Relaxed crystal structures

NaPt2Cu3 (Cmmm), relaxed in r2SCAN:
{"group": "Cmmm", "cell": {"a": 5.342, "b": 8.661, "c": 4.078}, "sites": [["Na", "2a", 0, 0, 0], ["Cu", "4i", 0, 0.3361, 0], ["Cu", "2c", 0.5, 0, 0.5], ["Pt", "4f", 0.25, 0.25, 0.5]]}

Ba2Cu3CoS4 (C222), relaxed in PBEsol:
{"group": "C222", "cell": {"a": 5.416, "b": 12.278, "c": 5.427}, "sites": [["Co", "2a", 0, 0, 0], ["Cu", "2b", 0, 0.5, 0], ["Cu", "2c", 0.5, 0, 0.5], ["Cu", "2d", 0, 0, 0.5], ["Ba", "4k", 0.25, 0.25, 0.7494], ["S", "8l", 0.2449, 0.1087, 0.2449]]}

LiPt2Cu3 (Pmmm), relaxed in r2SCAN:
{"group": "Pmmm", "cell": {"a": 3.764, "b": 3.786, "c": 10.792}, "sites": [["Pt", "1a", 0, 0, 0], ["Pt", "1f", 0.5, 0.5, 0], ["Li", "2s", 0.5, 0, 0.167], ["Cu", "2r", 0, 0.5, 0.1714], ["Pt", "2q", 0, 0, 0.3359], ["Cu", "2t", 0.5, 0.5, 0.3376], ["Cu", "1d", 0.5, 0, 0.5], ["Cu", "1g", 0, 0.5, 0.5]]}

LiPt4Cu7 (P2/m), relaxed in r2SCAN:
{"group": "P2/m", "cell": {"a": 5.945, "b": 3.625, "c": 7.546, "beta": 108.87}, "sites": [["Li", "1a", 0, 0, 0], ["Cu", "1c", 0, 0, 0.5], ["Cu", "2m", 0.3342, 0, 0.8257], ["Cu", "2m", 0.3385, 0, 0.3419], ["Pt", "2n", 0.3377, 0.5, 0.0902], ["Pt", "2n", -0.0002, 0.5, 0.2596], ["Cu", "2n", 0.3378, 0.5, 0.5801]]}

PtCu2 (P2/m), relaxed in r2SCAN:
{"group": "P2/m", "cell": {"a": 5.974, "b": 3.612, "c": 7.553, "beta": 108.82}, "sites": [["Cu", "1a", 0, 0, 0], ["Cu", "1c", 0, 0, 0.5], ["Cu", "2m", 0.331, 0, 0.8257], ["Cu", "2m", 0.34, 0, 0.3419], ["Pt", "2n", 0.3398, 0.5, 0.0908], ["Pt", "2n", 0.0018, 0.5, 0.2605], ["Cu", "2n", 0.3368, 0.5, 0.5806]]}

PtCu2 (Pmmm), relaxed in r2SCAN:
{"group": "Pmmm", "cell": {"a": 3.756, "b": 3.652, "c": 11.23}, "sites": [["Pt", "1b", 0.5, 0, 0], ["Cu", "1e", 0, 0.5, 0], ["Pt", "2q", 0, 0, 0.1756], ["Cu", "2t", 0.5, 0.5, 0.1736], ["Cu", "2s", 0.5, 0, 0.3373], ["Cu", "2r", 0, 0.5, 0.3372], ["Pt", "1c", 0, 0, 0.5], ["Cu", "1h", 0.5, 0.5, 0.5]]}

LiPt8Cu15 (Fmmm), relaxed in r2SCAN:
{"group": "Fmmm", "cell": {"a": 7.51, "b": 7.305, "c": 22.427}, "sites": [["Li", "4a", 0, 0, 0], ["Cu", "4b", 0, 0, 0.5], ["Pt", "8e", 0.25, 0.25, 0], ["Pt", "16m", 0, 0.2508, 0.0875], ["Cu", "16n", 0.25, 0, 0.0871], ["Cu", "16j", 0.25, 0.25, 0.1686], ["Cu", "8i", 0, 0, 0.1681], ["Cu", "8i", 0, 0, 0.331], ["Pt", "8c", 0, 0.25, 0.25], ["Cu", "8d", 0.25, 0, 0.25]]}

Na2Pt2CuAg (C2/m), relaxed in r2SCAN:
{"group": "I2/m", "cell": {"a": 5.263, "b": 5.365, "c": 7.487, "beta": 94.75}, "sites": [["Ag", "2a", 0, 0, 0], ["Cu", "2d", 0.5, 0, 0], ["Pt", "4f", 0.25, 0.25, 0.75], ["Na", "4i", 0.7522, 0, 0.618]]}

Na2PdPtCuAg (P-1), relaxed in PBEsol:
{"group": "P-1", "cell": {"a": 5.236, "b": 5.358, "c": 5.164, "alpha": 58.14, "beta": 62.82, "gamma": 89.55}, "sites": [["Ag", "1a", 0, 0, 0], ["Cu", "1d", 0.5, 0, 0], ["Pt", "1h", 0.5, 0.5, 0.5], ["Pd", "1f", 0.5, 0, 0.5], ["Na", "2i", 0.1321, 0.3817, 0.2389]]}

Na2PdPtCuAg (P-1), relaxed in r2SCAN:
{"group": "P-1", "cell": {"a": 5.247, "b": 5.407, "c": 5.183, "alpha": 57.97, "beta": 62.99, "gamma": 89.45}, "sites": [["Ag", "1a", 0, 0, 0], ["Cu", "1d", 0.5, 0, 0], ["Pt", "1h", 0.5, 0.5, 0.5], ["Pd", "1f", 0.5, 0, 0.5], ["Na", "2i", 0.1338, 0.383, 0.2373]]}

Na2PdPtCuAg (Cm), relaxed in r2SCAN:
{"group": "Cm", "cell": {"a": 9.134, "b": 5.391, "c": 9.144, "beta": 109.85}, "sites": [["Ag", "2a", 0, 0, 0], ["Cu", "2a", 0.2423, 0, 0.2581], ["Cu", "2a", 0.4827, 0, 0.4918], ["Ag", "2a", 0.7375, 0, 0.7376], ["Pt", "4b", -0.0091, 0.2507, 0.2575], ["Pd", "4b", 0.4872, 0.2489, 0.7352], ["Na", "2a", 0.6797, 0, 0.0682], ["Na", "2a", 0.1729, 0, 0.5587], ["Na", "2a", 0.3104, 0, 0.9366], ["Na", "2a", 0.8012, 0, 0.4289]]}

Na2PdPtCuAg (P21/m), relaxed in r2SCAN:
{"group": "P2_1/m", "cell": {"a": 5.144, "b": 8.88, "c": 5.189, "beta": 116.87}, "sites": [["Ag", "2a", 0, 0, 0], ["Cu", "2e", 0.8362, 0.25, 0.162], ["Pt", "2e", 0.3473, 0.25, 0.1673], ["Pd", "2e", 0.8365, 0.25, 0.6545], ["Na", "4f", 0.3392, 0.0681, 0.6647]]}

Na4Pt4Cu3Ag (C2/m), relaxed in r2SCAN:
{"group": "C2/m", "cell": {"a": 8.806, "b": 5.353, "c": 8.612, "beta": 90.84}, "sites": [["Ag", "2a", 0, 0, 0], ["Cu", "2c", 0, 0, 0.5], ["Cu", "4i", 0.1654, 0, 0.2612], ["Pt", "8j", 0.9136, 0.2551, 0.2608], ["Na", "4i", 0.6637, 0, 0.0687], ["Na", "4i", 0.6652, 0, 0.434]]}
